Relaxed structures: Ru(0001) on Li3PO4(010) (lithiophosphate structure)

The metal film is strained to fit the substrate, and the learned potential PET-MAD placed it. DFT then relaxed the substrate's upper half and the film's two nearest planes, with the rest of the film rigid.

The substrate's slab alone (36 Li, 48 O and 12 P atoms), relaxed in r2SCAN+rVV10:
96
Lattice="4.8141 0 0 0 18.1683 0 0 0 28.3086" pbc="T T F"
O 1.936 1.28 5.5
O 1.937 4.775 5.501
O 1.936 7.336 5.5
O 1.937 10.831 5.501
O 1.936 13.392 5.5
O 1.937 16.887 5.501
Li 0.079 1.495 5.554
Li 0.078 4.559 5.559
Li 0.079 7.551 5.554
Li 0.078 10.615 5.559
Li 0.079 13.607 5.554
Li 0.078 16.672 5.559
P 2.44 0 6.186
O 3.994 0.001 6.161
P 2.44 6.056 6.186
O 3.994 6.057 6.161
P 2.44 12.112 6.186
O 3.994 12.113 6.161
Li 2.407 3.028 6.254
Li 2.407 9.084 6.254
Li 2.407 15.14 6.254
O 4.375 3.027 6.551
O 4.375 9.084 6.551
O 4.375 15.14 6.551
O 1.975 -0.001 7.674
O 1.975 6.055 7.674
O 1.975 12.112 7.674
Li 0.003 0 7.948
Li 0.003 6.056 7.948
Li 0.003 12.112 7.948
P 0.051 3.028 8.024
O 1.588 3.029 8.049
P 0.051 9.084 8.024
O 1.588 9.085 8.049
P 0.051 15.14 8.024
O 1.588 15.141 8.049
O 4.346 1.761 8.741
O 4.346 4.295 8.741
O 4.346 7.818 8.741
O 4.346 10.351 8.741
O 4.346 13.874 8.741
O 4.346 16.407 8.741
Li 2.415 1.497 8.813
Li 2.415 4.559 8.813
Li 2.415 7.553 8.813
Li 2.415 10.615 8.813
Li 2.415 13.609 8.813
Li 2.415 16.671 8.813
Li 0.008 1.531 10.603
Li 0.008 4.525 10.603
Li 0.008 7.587 10.603
Li 0.008 10.581 10.603
Li 0.008 13.643 10.603
Li 0.008 16.637 10.603
O 1.939 1.267 10.675
O 1.939 4.789 10.675
O 1.939 7.323 10.675
O 1.939 10.846 10.675
O 1.939 13.379 10.675
O 1.939 16.902 10.675
P 2.458 0 11.391
O 3.995 0.001 11.368
P 2.458 6.056 11.391
O 3.995 6.057 11.368
P 2.458 12.112 11.391
O 3.995 12.113 11.368
Li 2.405 3.027 11.466
Li 2.405 9.084 11.466
Li 2.405 15.14 11.466
O 4.383 3.028 11.741
O 4.383 9.084 11.741
O 4.383 15.14 11.741
O 1.969 0 12.865
O 1.969 6.056 12.865
O 1.969 12.112 12.865
Li 0.001 0 13.162
P 0.032 3.029 13.229
Li 0.001 6.056 13.162
P 0.032 9.085 13.229
Li 0.001 12.112 13.162
P 0.032 15.141 13.229
O 1.586 3.029 13.258
O 1.586 9.085 13.258
O 1.586 15.141 13.258
Li 2.484 1.532 13.862
O 4.341 1.748 13.915
O 4.34 4.309 13.914
Li 2.483 4.525 13.863
Li 2.484 7.588 13.862
O 4.341 7.805 13.915
O 4.34 10.365 13.914
Li 2.483 10.582 13.863
Li 2.484 13.644 13.862
O 4.341 13.861 13.915
O 4.34 16.421 13.914
Li 2.483 16.638 13.863

The strained film alone (56 Ru atoms), relaxed in r2SCAN+rVV10:
56
Lattice="4.8141 0 0 0 18.1683 0 0 0 28.3086" pbc="T T F"
Ru 3.405 0.117 16.086
Ru 0.998 1.415 16.086
Ru 3.405 2.713 16.086
Ru 0.998 4.011 16.086
Ru 3.405 5.308 16.086
Ru 0.998 6.606 16.086
Ru 3.405 7.904 16.086
Ru 0.998 9.201 16.086
Ru 3.405 10.499 16.086
Ru 0.998 11.797 16.086
Ru 3.405 13.095 16.086
Ru 0.998 14.392 16.086
Ru 3.405 15.69 16.086
Ru 0.998 16.988 16.086
Ru 1.842 0.117 18.145
Ru 4.248 1.415 18.145
Ru 1.842 2.713 18.145
Ru 4.248 4.01 18.145
Ru 1.842 5.308 18.145
Ru 4.248 6.606 18.145
Ru 1.842 7.904 18.145
Ru 4.248 9.201 18.145
Ru 1.842 10.499 18.145
Ru 4.248 11.797 18.145
Ru 1.842 13.095 18.145
Ru 4.248 14.392 18.145
Ru 1.842 15.69 18.145
Ru 4.248 16.988 18.145
Ru 3.419 0.118 20.276
Ru 1.012 1.416 20.276
Ru 3.419 2.714 20.276
Ru 1.012 4.011 20.276
Ru 3.419 5.309 20.276
Ru 1.012 6.607 20.276
Ru 3.419 7.905 20.276
Ru 1.012 9.202 20.276
Ru 3.419 10.5 20.276
Ru 1.012 11.798 20.276
Ru 3.419 13.095 20.276
Ru 1.012 14.393 20.276
Ru 3.419 15.691 20.276
Ru 1.012 16.989 20.276
Ru 1.815 0.118 22.404
Ru 4.222 1.416 22.404
Ru 1.815 2.714 22.404
Ru 4.222 4.011 22.404
Ru 1.815 5.309 22.404
Ru 4.222 6.607 22.404
Ru 1.815 7.905 22.404
Ru 4.222 9.202 22.404
Ru 1.815 10.5 22.404
Ru 4.222 11.798 22.404
Ru 1.815 13.095 22.404
Ru 4.222 14.393 22.404
Ru 1.815 15.691 22.404
Ru 4.222 16.989 22.404
